Relaxed structures from a DFT study of one Co atom on free-standing monolayer h-BN with a 21.8° tilt boundary of pentagons and heptagons, with B-B bonds

They can include metastable forms and reference structures, such as a clean host or a free molecule. Learned potentials proposed many of the starting structures, and made any amorphous part.

A slab (48 B, 1 Co and 48 N atoms, net moment 1 μB), relaxed in r2SCAN+rVV10:
97
Lattice="13.252 0 0 0 19.331 0 0 0 14" pbc="T T F"
N 3.402 9.659 5.199
N 10.023 9.659 5.188
B 4.264 8.552 5.332
B 10.886 8.553 5.31
N 12.26 10.374 5.348
B 4.264 10.767 5.327
B 10.886 10.766 5.306
N 5.636 8.945 5.386
N 12.26 8.945 5.35
B 2.005 9.66 5.44
N 5.636 10.374 5.383
N 10.395 7.263 5.539
B 8.63 9.66 5.453
N 3.772 12.058 5.543
N 10.394 12.057 5.53
N 3.772 7.262 5.552
B 0.026 7.975 5.574
B 6.653 7.975 5.609
N 1.436 8.296 5.587
N 8.062 8.297 5.612
N 1.436 11.024 5.582
N 8.062 11.023 5.607
B 0.026 11.345 5.569
B 6.653 11.345 5.603
B 2.345 7.134 5.684
B 8.97 7.136 5.697
B 2.345 12.187 5.676
B 8.97 12.185 5.689
B 4.746 6.25 5.829
B 11.371 6.252 5.801
N 6.158 6.598 5.802
N 12.784 6.597 5.761
N 6.158 12.723 5.792
N 12.784 12.723 5.752
B 4.746 13.07 5.818
B 11.371 13.068 5.791
N 1.876 13.526 5.943
B 0.464 5.521 5.998
B 7.088 5.522 6.046
N 1.876 5.795 5.953
N 8.501 5.8 5.981
N 8.501 13.521 5.97
B 0.464 13.799 5.988
B 7.088 13.799 6.035
N 4.266 4.932 6.145
N 10.889 4.935 6.122
N 4.265 14.389 6.133
N 10.889 14.385 6.11
B 2.83 4.727 6.202
B 9.454 4.733 6.211
B 2.83 14.594 6.191
B 9.454 14.588 6.2
N 6.62 4.18 6.342
N 13.246 4.177 6.274
N 6.62 15.141 6.33
N 13.246 15.143 6.265
B 11.841 15.447 6.343
B 5.213 3.867 6.4
B 11.841 3.874 6.352
B 5.212 15.454 6.389
N 2.352 15.901 6.545
B 0.933 3.129 6.574
B 7.555 3.129 6.636
N 2.352 3.419 6.555
N 8.977 3.426 6.578
N 8.977 15.895 6.567
B 0.932 16.191 6.567
B 7.555 16.191 6.626
N 4.749 2.529 6.708
N 11.374 2.538 6.669
N 4.749 16.791 6.699
N 11.374 16.782 6.661
B 5.661 1.393 6.913
B 12.294 1.419 6.863
N 0.447 1.787 6.888
N 7.075 1.779 6.949
B 3.318 2.393 6.88
B 9.951 2.407 6.872
B 3.318 16.927 6.872
B 9.951 16.912 6.864
N 0.447 17.532 6.884
N 7.075 17.541 6.942
B 5.66 17.927 6.908
B 12.293 17.901 6.859
N 5.111 19.325 7.063
N 11.761 19.325 7.081
B 8.072 0.824 7.29
N 9.476 18.146 7.347
B 8.071 18.494 7.286
B 3.667 19.325 7.315
B 10.301 19.325 7.312
B 1.422 0.852 7.406
N 2.839 1.169 7.379
N 9.476 1.173 7.352
N 2.84 18.149 7.374
B 1.422 18.467 7.402
Co 0.105 19.319 8.812

A slab (48 B, 1 Co and 48 N atoms, net moment 1 μB), relaxed in r2SCAN+rVV10:
97
Lattice="13.252 0 0 0 19.331 0 0 0 14" pbc="T T F"
N 3.406 9.646 5.215
N 10.027 9.646 5.203
B 4.268 8.539 5.349
B 10.891 8.539 5.327
B 4.268 10.753 5.342
B 10.891 10.753 5.321
N 5.64 8.932 5.402
N 12.264 8.931 5.368
N 5.64 10.361 5.397
N 12.264 10.361 5.365
B 2.009 9.646 5.458
B 8.634 9.646 5.468
N 10.399 12.043 5.545
N 3.776 7.249 5.573
N 10.399 7.25 5.558
B 0.031 7.962 5.594
B 6.657 7.962 5.627
N 1.44 8.282 5.607
N 8.067 8.284 5.629
N 1.44 11.011 5.6
N 8.066 11.01 5.62
B 0.03 11.331 5.586
B 6.657 11.332 5.616
N 3.776 12.045 5.557
B 2.35 7.12 5.705
B 8.974 7.123 5.716
B 2.349 12.173 5.693
B 8.974 12.171 5.701
B 11.375 6.24 5.822
N 6.162 6.585 5.823
N 12.788 6.584 5.783
N 6.162 12.71 5.803
N 12.788 12.71 5.77
B 4.75 13.057 5.829
B 11.375 13.054 5.806
B 4.75 6.238 5.851
B 0.468 5.508 6.021
N 1.881 5.783 5.976
N 8.505 5.787 6.003
N 1.88 13.512 5.961
N 8.505 13.508 5.98
B 0.468 13.785 6.007
B 7.093 13.785 6.044
N 10.894 4.924 6.146
B 7.092 5.51 6.068
N 4.269 14.376 6.143
N 10.893 14.372 6.124
B 2.834 4.715 6.227
B 9.459 4.721 6.235
N 4.27 4.921 6.17
B 2.834 14.58 6.205
B 9.458 14.575 6.21
N -0.001 4.165 6.298
N 6.624 15.128 6.337
N 13.25 15.129 6.286
B 5.216 3.855 6.425
B 11.846 3.862 6.378
N 6.624 4.169 6.365
B 5.218 15.441 6.395
B 11.844 15.433 6.358
B 0.937 3.115 6.597
N 2.356 3.408 6.581
N 8.981 3.415 6.601
N 2.355 15.888 6.559
N 8.98 15.882 6.575
B 0.936 16.176 6.587
B 7.558 16.179 6.632
N 4.752 2.518 6.734
N 11.379 2.527 6.694
B 7.559 3.119 6.658
N 4.756 16.779 6.702
N 11.376 16.769 6.669
B 5.665 1.383 6.933
B 12.3 1.408 6.886
N 0.452 1.774 6.909
B 3.321 2.382 6.909
B 9.956 2.396 6.894
B 3.327 16.914 6.874
B 9.954 16.9 6.872
N 0.448 17.523 6.896
N 7.079 17.529 6.948
B 5.665 17.916 6.915
B 12.292 17.89 6.867
N 7.079 1.768 6.968
N 5.117 19.315 7.075
N 11.763 19.316 7.089
B 8.075 0.812 7.305
B 8.075 18.482 7.295
B 3.674 19.316 7.327
B 10.303 19.313 7.322
B 1.42 0.836 7.423
N 2.84 1.158 7.41
N 9.479 1.16 7.369
N 2.853 18.139 7.368
N 9.479 18.133 7.354
B 1.441 18.455 7.401
Co 0.091 19.06 8.797

A slab (48 B, 1 Co and 48 N atoms, net moment 1 μB), relaxed in r2SCAN+rVV10:
97
Lattice="13.252 0 0 0 19.331 0 0 0 14" pbc="T T F"
N 3.404 9.664 5.216
N 10.025 9.664 5.203
B 4.266 8.557 5.346
B 10.889 8.557 5.325
B 4.266 10.771 5.346
B 10.889 10.771 5.325
N 5.638 8.949 5.4
N 12.262 8.949 5.367
N 5.638 10.378 5.4
N 12.262 10.379 5.367
B 2.007 9.664 5.458
B 8.632 9.664 5.468
N 3.774 7.266 5.565
N 10.397 7.267 5.551
B 0.029 7.979 5.591
B 6.655 7.979 5.62
N 1.438 8.3 5.605
N 8.065 8.301 5.623
N 1.439 11.028 5.604
N 8.065 11.026 5.625
B 0.029 11.349 5.59
B 6.655 11.348 5.623
N 3.775 12.062 5.566
N 10.397 12.06 5.552
B 2.348 7.138 5.7
B 8.972 7.139 5.707
B 2.348 12.19 5.699
B 8.972 12.188 5.71
B 4.748 6.254 5.838
B 11.373 6.257 5.814
N 6.16 6.601 5.81
N 12.786 6.601 5.777
N 6.161 12.725 5.816
N 12.786 12.727 5.776
B 4.748 13.073 5.843
B 11.374 13.071 5.815
B 0.466 5.526 6.016
N 1.878 5.799 5.97
N 8.503 5.803 5.988
N 1.879 13.528 5.967
N 8.503 13.523 5.995
B 0.467 13.803 6.013
N 10.891 4.939 6.133
B 7.091 5.525 6.052
B 7.091 13.801 6.061
N 10.892 14.387 6.137
B 2.832 4.731 6.214
B 9.456 4.736 6.219
N 4.268 4.935 6.153
N 4.268 14.39 6.161
B 2.833 14.596 6.217
B 9.457 14.59 6.226
N 6.622 4.183 6.345
N 13.248 4.182 6.294
N 13.249 15.147 6.289
B 5.216 3.87 6.403
B 11.842 3.878 6.366
N 6.622 15.142 6.357
B 11.844 15.449 6.369
B 5.214 15.456 6.416
B 0.934 3.135 6.595
B 7.557 3.131 6.639
N 2.353 3.423 6.568
N 8.978 3.428 6.582
N 2.354 15.903 6.571
N 8.979 15.896 6.594
B 0.935 16.196 6.589
N 4.754 2.532 6.709
N 11.374 2.542 6.675
B 7.557 16.192 6.652
N 4.75 16.792 6.728
N 11.377 16.784 6.688
B 5.663 1.395 6.919
B 12.291 1.42 6.871
N 0.446 1.788 6.9
B 3.325 2.397 6.882
B 9.952 2.41 6.877
B 3.319 16.928 6.902
B 9.954 16.914 6.889
N 0.451 17.537 6.903
B 5.664 17.927 6.929
B 12.298 17.902 6.882
N 7.077 1.781 6.953
N 7.077 17.542 6.964
N 5.115 19.326 7.075
N 11.761 19.325 7.089
B 8.073 0.827 7.297
B 8.073 18.497 7.304
B 3.672 19.324 7.327
B 10.301 19.327 7.323
B 1.438 0.854 7.404
N 2.851 1.171 7.373
N 9.478 1.176 7.357
N 9.478 18.149 7.367
N 2.838 18.151 7.406
B 1.418 18.474 7.418
Co 0.086 0.242 8.797

A slab (48 B, 1 Co and 48 N atoms, net moment 3 μB), relaxed in r2SCAN+rVV10:
97
Lattice="13.252 0 0 0 19.331 0 0 0 14" pbc="T T F"
N 3.401 9.667 5.926
N 10.029 9.667 5.921
B 4.264 8.56 6.05
B 10.892 8.56 6.05
N 5.638 8.952 6.097
N 12.265 8.952 6.106
N 5.637 10.381 6.104
N 12.265 10.381 6.113
B 4.264 10.773 6.061
B 10.892 10.773 6.062
B 2.009 9.666 6.195
B 8.635 9.666 6.184
Co 0.166 19.329 6.166
N 3.773 7.271 6.282
N 10.4 7.272 6.283
B 0.03 7.985 6.342
B 6.655 7.984 6.328
N 8.065 8.305 6.337
N 8.065 11.026 6.349
B 6.655 11.347 6.342
N 3.773 12.06 6.305
N 10.4 12.059 6.307
B 2.348 7.146 6.441
B 8.974 7.146 6.432
N 1.44 8.306 6.351
N 1.44 11.026 6.363
B 0.03 11.346 6.356
N 6.16 6.608 6.524
N 12.788 6.61 6.543
B 2.348 12.185 6.462
B 8.974 12.184 6.455
N 6.16 12.722 6.548
B 4.748 6.262 6.559
B 11.375 6.266 6.572
N 12.788 12.72 6.568
B 4.748 13.068 6.586
B 11.375 13.064 6.6
N 1.879 5.813 6.735
N 8.504 5.813 6.722
B 0.467 5.539 6.799
B 7.092 5.536 6.775
N 1.879 13.516 6.763
N 8.504 13.516 6.751
B 0.467 13.79 6.827
B 7.092 13.793 6.803
N 4.267 4.948 6.89
N 10.893 4.954 6.909
N 4.267 14.381 6.92
N 10.893 14.375 6.941
B 2.832 4.747 6.972
B 9.457 4.75 6.971
B 2.832 14.582 7.001
B 9.457 14.578 7.002
B 5.218 3.884 7.133
N 6.623 4.196 7.069
N 13.25 4.201 7.11
N 6.623 15.133 7.098
N 13.25 15.128 7.139
B 11.843 3.895 7.168
B 5.218 15.445 7.16
B 11.843 15.434 7.196
N 2.354 3.442 7.341
N 8.977 3.444 7.328
N 4.755 2.547 7.44
B 7.556 3.144 7.362
B 0.936 3.156 7.408
N 2.354 15.888 7.368
N 8.977 15.885 7.358
B 0.936 16.175 7.432
B 7.556 16.186 7.388
N 11.375 2.562 7.482
N 4.755 16.783 7.461
N 11.375 16.768 7.505
B 5.665 1.406 7.624
B 3.33 2.415 7.618
B 9.948 2.424 7.624
B 3.33 16.916 7.639
B 9.948 16.907 7.647
B 5.665 17.926 7.636
B 12.282 1.43 7.683
N 0.446 1.805 7.75
N 7.073 1.793 7.657
N 7.073 17.539 7.674
B 12.282 17.902 7.696
N 5.122 0.001 7.766
N 11.745 0.001 7.834
N 0.446 17.527 7.765
B 3.684 0.002 8.006
B 10.287 0.002 8.012
B 1.454 0.827 8.04
B 8.065 0.831 7.984
B 1.454 18.508 8.048
B 8.065 18.503 7.993
N 2.854 1.176 8.068
N 9.464 1.178 8.051
N 2.854 18.159 8.079
N 9.464 18.157 8.065

A slab (48 B, 1 Co and 48 N atoms, net moment 1 μB), relaxed in r2SCAN+rVV10:
97
Lattice="13.252 0 0 0 19.331 0 0 0 14" pbc="T T F"
N 3.402 9.666 5.931
N 10.028 9.666 5.924
B 4.265 8.559 6.062
B 10.891 8.559 6.059
N 5.638 8.951 6.11
N 12.264 8.951 6.109
N 5.638 10.38 6.11
N 12.264 10.38 6.108
B 4.265 10.772 6.063
B 10.891 10.772 6.058
Co 2.425 19.327 6.113
B 2.008 9.665 6.198
B 8.635 9.666 6.192
N 3.773 7.271 6.303
N 10.399 7.272 6.299
B 0.029 7.985 6.349
B 6.655 7.985 6.347
B 0.029 11.346 6.349
B 6.655 11.346 6.347
N 3.773 12.059 6.304
N 10.399 12.06 6.297
N 1.439 8.306 6.359
N 8.065 8.306 6.354
N 1.439 11.025 6.36
N 8.066 11.026 6.353
B 2.348 7.147 6.458
B 8.974 7.147 6.453
B 2.348 12.184 6.459
B 8.974 12.184 6.451
B 4.748 6.265 6.588
B 11.374 6.266 6.587
N 6.161 6.61 6.553
N 12.787 6.611 6.555
N 6.161 12.721 6.553
N 12.787 12.72 6.554
B 4.748 13.066 6.589
B 11.374 13.066 6.585
N 8.504 5.815 6.748
N 8.504 13.516 6.747
B 0.466 5.541 6.814
B 7.093 5.54 6.808
N 1.878 5.816 6.757
N 1.878 13.515 6.757
B 0.466 13.791 6.814
B 7.093 13.791 6.808
N 4.268 4.952 6.926
N 10.893 4.953 6.923
N 4.268 14.379 6.927
N 10.893 14.378 6.921
B 2.831 4.752 7
B 9.458 4.751 6.994
B 2.831 14.579 7.001
B 9.458 14.58 6.992
N 6.625 4.201 7.111
N 13.248 4.204 7.118
N 6.625 15.13 7.11
N 13.248 15.128 7.118
B 5.221 3.893 7.175
B 11.842 3.891 7.174
B 5.221 15.439 7.175
B 11.842 15.44 7.173
B 0.926 3.15 7.41
B 7.56 3.149 7.399
N 2.352 3.446 7.363
N 8.979 3.445 7.354
N 2.352 15.885 7.364
N 8.979 15.886 7.353
B 0.926 16.181 7.411
B 7.56 16.183 7.398
N 4.759 2.553 7.483
N 11.376 2.554 7.475
N 4.759 16.778 7.483
N 11.376 16.778 7.474
B 3.332 2.428 7.629
B 9.951 2.421 7.639
B 3.332 16.903 7.63
B 9.951 16.91 7.638
B 5.674 1.412 7.665
B 12.284 1.412 7.664
N 0.436 1.805 7.709
N 7.078 1.796 7.697
N 0.436 17.526 7.71
N 7.078 17.535 7.696
B 5.674 17.919 7.665
B 12.284 17.919 7.664
N 5.136 0 7.807
N 11.741 0 7.794
B 3.699 0 8.026
B 10.301 0 8.018
B 1.429 0.821 7.984
B 8.073 0.83 8.015
B 1.429 18.511 7.985
B 8.073 18.501 8.014
N 2.849 1.17 8.05
N 9.469 1.176 8.076
N 2.849 18.161 8.051
N 9.469 18.155 8.075

A slab (48 B, 1 Co and 48 N atoms, net moment 1 μB), relaxed in r2SCAN+rVV10:
97
Lattice="13.252 0 0 0 19.331 0 0 0 14" pbc="T T F"
N 3.4 9.665 5.929
N 10.028 9.665 5.924
B 4.263 8.559 6.057
B 10.891 8.559 6.059
N 5.636 8.951 6.102
N 12.264 8.951 6.111
N 5.636 10.38 6.103
N 12.264 10.38 6.111
B 4.263 10.772 6.058
B 10.891 10.772 6.059
Co 0.185 0.002 6.167
B 2.007 9.665 6.196
B 8.633 9.665 6.186
N 3.771 7.271 6.294
N 10.399 7.272 6.296
B 0.029 7.984 6.349
B 6.654 7.984 6.336
N 8.064 8.305 6.345
N 8.064 11.026 6.345
B 0.029 11.347 6.349
B 6.654 11.347 6.337
N 3.771 12.06 6.294
N 10.399 12.059 6.296
B 8.973 7.146 6.445
N 1.438 8.305 6.357
N 1.438 11.026 6.357
B 8.973 12.185 6.445
N 6.159 6.608 6.537
B 2.347 7.145 6.451
B 2.347 12.186 6.451
N 6.159 12.723 6.537
B 4.746 6.262 6.572
B 11.374 6.266 6.586
N 12.786 6.61 6.555
N 12.786 12.721 6.555
B 4.746 13.069 6.573
B 11.374 13.065 6.586
N 1.877 5.813 6.746
N 8.503 5.814 6.737
N 1.877 13.518 6.747
N 8.503 13.517 6.737
B 0.466 5.539 6.811
B 7.09 5.537 6.79
B 0.466 13.792 6.811
B 7.09 13.794 6.789
N 4.265 4.948 6.903
N 10.892 4.954 6.924
N 4.265 14.383 6.904
N 10.892 14.377 6.924
B 2.831 4.747 6.984
B 9.456 4.751 6.987
B 2.831 14.584 6.985
B 9.456 14.58 6.987
B 5.216 3.884 7.145
N 6.621 4.197 7.083
N 13.249 4.201 7.122
N 6.621 15.135 7.083
N 13.249 15.13 7.122
B 5.216 15.447 7.145
B 11.842 3.896 7.181
B 11.842 15.435 7.18
N 8.975 3.445 7.343
N 8.975 15.886 7.342
N 4.754 2.547 7.448
B 7.554 3.145 7.375
B 0.934 3.154 7.417
N 2.352 3.441 7.351
N 2.352 15.89 7.351
B 0.934 16.177 7.417
B 7.555 16.187 7.375
N 4.754 16.784 7.449
N 11.374 2.562 7.492
N 11.374 16.77 7.491
B 5.663 1.405 7.63
B 3.329 2.414 7.627
B 9.946 2.424 7.635
B 3.329 16.917 7.627
B 9.946 16.907 7.634
B 5.663 17.926 7.63
B 12.28 1.428 7.688
N 7.072 1.792 7.666
N 7.072 17.539 7.666
B 12.281 17.903 7.688
N 5.121 0 7.767
N 11.742 0 7.829
N 0.445 1.804 7.757
N 0.445 17.527 7.757
B 3.683 0 8.008
B 10.285 0 8.011
B 1.453 0.825 8.049
B 8.063 0.829 7.988
B 1.453 18.506 8.049
B 8.063 18.502 7.988
N 2.853 1.174 8.076
N 9.462 1.176 8.058
N 2.853 18.157 8.076
N 9.462 18.155 8.057

A slab (48 B, 1 Co and 48 N atoms, net moment 3 μB), relaxed in r2SCAN+rVV10:
97
Lattice="13.252 0 0 0 19.331 0 0 0 14" pbc="T T F"
N 3.401 9.668 5.213
N 10.022 9.668 5.201
B 4.263 8.56 5.343
B 10.885 8.561 5.323
B 4.263 10.775 5.345
B 10.885 10.775 5.323
N 5.635 8.953 5.397
N 12.259 8.953 5.365
N 5.635 10.382 5.399
N 12.259 10.383 5.364
N 10.394 7.271 5.549
B 2.004 9.668 5.456
B 8.628 9.668 5.466
N 3.771 7.269 5.562
B 0.025 7.983 5.589
B 6.651 7.982 5.618
N 1.435 8.304 5.602
N 8.061 8.305 5.622
N 1.435 11.032 5.602
N 8.061 11.03 5.624
B 0.025 11.353 5.588
B 6.652 11.352 5.622
N 3.771 12.065 5.565
N 10.393 12.064 5.55
B 2.344 7.142 5.697
B 8.969 7.144 5.706
B 2.344 12.194 5.698
B 8.969 12.192 5.709
B 4.745 6.257 5.835
B 11.37 6.26 5.812
N 6.157 6.605 5.808
N 12.783 6.605 5.775
N 6.157 12.729 5.815
N 12.783 12.731 5.775
B 4.745 13.077 5.842
B 11.37 13.075 5.813
B 0.463 5.53 6.013
N 1.875 5.803 5.966
N 8.499 5.807 5.987
N 1.875 13.532 5.967
N 8.499 13.527 5.994
B 0.463 13.807 6.012
N 4.264 4.939 6.15
N 10.888 4.943 6.131
B 7.087 5.529 6.05
B 7.087 13.805 6.06
N 10.888 14.391 6.135
B 2.829 4.735 6.211
B 9.452 4.74 6.217
N 4.264 14.394 6.16
B 2.829 14.6 6.217
B 9.453 14.594 6.225
N 6.619 4.187 6.343
N 13.245 4.186 6.292
N 13.246 15.15 6.288
B 5.212 3.874 6.401
B 11.839 3.882 6.364
N 6.618 15.146 6.356
B 5.211 15.459 6.416
B 11.841 15.453 6.368
B 0.93 3.139 6.592
B 7.553 3.136 6.638
N 2.35 3.426 6.565
N 8.975 3.433 6.581
N 2.351 15.907 6.571
N 8.976 15.9 6.593
B 0.932 16.2 6.588
N 4.75 2.536 6.707
N 11.371 2.546 6.674
B 7.554 16.196 6.65
N 4.746 16.796 6.727
N 11.374 16.788 6.686
B 5.66 1.399 6.917
B 12.287 1.424 6.869
N 0.443 1.792 6.899
B 3.321 2.401 6.879
B 9.948 2.414 6.876
B 3.315 16.932 6.901
B 9.95 16.918 6.887
N 0.447 17.541 6.902
B 5.66 17.931 6.928
B 12.294 17.907 6.88
N 7.074 1.785 6.952
N 7.074 17.546 6.962
N 5.112 -0.001 7.074
N 11.758 -0.002 7.088
B 10.298 0.001 7.321
B 8.07 0.832 7.296
B 8.07 18.502 7.302
B 3.669 19.328 7.326
B 1.435 0.858 7.403
N 2.847 1.175 7.371
N 9.474 1.18 7.356
N 2.834 18.155 7.404
N 9.474 18.153 7.364
B 1.415 18.477 7.418
Co 0.086 0.243 8.799

A slab (48 B and 48 N atoms), relaxed in r2SCAN+rVV10:
96
Lattice="13.252 0 0 0 19.331 0 0 0 14" pbc="T T F"
N 3.404 9.641 5.921
N 10.03 9.641 5.923
B 4.267 10.75 6.033
B 10.893 10.75 6.032
B 4.267 8.537 6.072
B 10.893 8.537 6.072
N 5.64 8.93 6.115
N 12.266 8.93 6.112
N 5.64 10.358 6.091
N 12.266 10.358 6.087
B 2.01 9.645 6.182
B 8.636 9.645 6.186
N 3.775 12.043 6.246
N 10.401 12.043 6.245
N 3.775 7.253 6.325
N 10.401 7.253 6.326
N 1.441 11.008 6.318
N 8.067 11.008 6.323
B 0.031 11.33 6.306
B 6.657 11.329 6.311
B 0.031 7.965 6.356
B 6.657 7.965 6.361
N 1.441 8.286 6.36
N 8.067 8.286 6.364
B 2.35 12.169 6.398
B 8.976 12.169 6.401
B 2.349 7.127 6.472
B 8.975 7.128 6.475
N 6.162 12.707 6.494
N 12.788 12.707 6.488
B 4.75 13.053 6.522
B 11.376 13.054 6.518
B 4.75 6.246 6.613
B 11.376 6.246 6.611
N 6.163 6.592 6.577
N 12.789 6.592 6.572
N 1.88 13.505 6.674
N 8.506 13.505 6.679
B 0.468 13.782 6.732
B 7.094 13.781 6.739
B 0.468 5.52 6.828
B 7.094 5.52 6.832
N 1.88 5.796 6.77
N 8.506 5.796 6.774
N 4.269 14.369 6.844
N 10.895 14.37 6.841
N 4.269 4.934 6.948
N 10.895 4.933 6.946
B 2.833 14.571 6.915
B 9.459 14.571 6.916
B 2.833 4.731 7.016
B 9.459 4.731 7.018
N -0.001 15.122 7.026
N 6.625 15.121 7.034
N -0.001 4.18 7.124
N 6.625 4.181 7.13
B 5.22 15.431 7.097
B 11.846 15.432 7.092
B 5.22 3.87 7.19
B 11.846 3.869 7.186
N 2.354 15.877 7.274
N 8.98 15.877 7.277
B 0.933 16.174 7.323
B 7.559 16.173 7.329
B 0.933 3.125 7.409
B 7.559 3.125 7.414
N 2.354 3.423 7.37
N 8.98 3.424 7.373
N 4.756 16.766 7.411
N 11.382 16.767 7.407
N 4.756 2.53 7.485
N 11.382 2.53 7.481
B 3.328 16.896 7.576
B 9.954 16.896 7.576
N 0.449 17.522 7.637
N 7.075 17.521 7.643
B 5.665 17.906 7.615
B 12.291 17.906 7.609
B 5.666 1.386 7.657
B 12.292 1.386 7.652
N 0.449 1.771 7.693
N 7.075 1.771 7.699
B 3.328 2.398 7.651
B 9.954 2.398 7.65
N 5.116 19.31 7.771
N 11.742 19.31 7.767
B 1.445 0.806 8.007
B 8.072 0.806 8.011
N 2.843 18.131 8.034
N 9.47 18.131 8.035
B 1.445 18.478 7.978
B 8.072 18.477 7.982
B 3.675 19.307 8
B 10.302 19.307 7.998
N 2.844 1.152 8.078
N 9.471 1.152 8.079
